Relaxed structures: P-42m AgIn5Se8(001) on Fd-3m C(100)

2 cells of AgIn5Se8(001) on 10 of C(100), with [100] along [01-3]; the film is strained by −3.1% and −3.1% in the plane and +3.8% along its normal. The learned potential PET-MAD placed the film on the substrate, for up to three pairs of terminations. DFT then relaxed up to 6 Å on each side of the interface, with the rest of the substrate held and the rest of the film rigid, and the same atoms of each slab alone.

The strained slab of P-42m AgIn5Se8(001) alone (4 Ag, 20 In and 32 Se atoms), relaxed in r2SCAN+rVV10:
56
Lattice="2.5165 5.0329 0 -10.0658 5.0329 0 0 0 35.84" pbc="T T F"
Ag 2.139 4.297 6.964
Se -3.55 2.408 7.12
Se -4.763 6.197 7.12
Se -0.178 3.525 7.175
Se -8.13 5.077 7.179
In -4.156 4.302 8.674
In -0.461 5.612 8.727
In -5.331 8.026 8.73
In 0.879 1.788 8.767
Se -0.969 0.931 10.449
Se -7.342 7.686 10.449
Se -5.937 3.485 10.476
Se -2.374 5.128 10.47
In -1.637 3.051 11.829
In -6.67 5.568 11.829
Se -3.741 2.344 13.19
Se 0.464 3.762 13.19
Se -8.774 4.86 13.19
Se -4.569 6.278 13.19
In 0.88 1.793 14.91
In -4.153 4.309 14.91
In -0.379 5.568 14.926
In -5.411 8.084 14.926
Se -1.075 1.379 16.486
Se -6.108 3.896 16.486
Se -2.206 4.741 16.488
Se -7.239 7.257 16.488
Ag 2.138 4.321 17.921
Ag -2.895 6.838 17.921
Se -3.313 2.499 19.344
Se 0.048 3.606 19.345
Se -8.346 5.015 19.344
Se -4.985 6.122 19.345
In 0.881 1.793 20.921
In -4.152 4.31 20.921
In -0.378 5.569 20.904
In -5.41 8.086 20.904
Se -0.943 0.95 22.642
Se -5.976 3.466 22.642
Se -2.327 5.152 22.641
Se -7.36 7.669 22.641
In -1.637 3.051 24.01
In -6.67 5.568 24.01
Se -3.735 2.314 25.386
Se 0.468 3.71 25.365
Se -8.777 4.902 25.359
Se -4.571 6.3 25.386
In -4.158 4.306 27.069
In -0.295 5.528 27.108
In -5.506 8.114 27.105
In 0.876 1.786 27.159
Se -1.004 1.133 28.714
Se -6.188 4.106 28.658
Se -2.133 4.503 28.662
Se -7.311 7.473 28.714
Ag -2.907 6.819 28.876
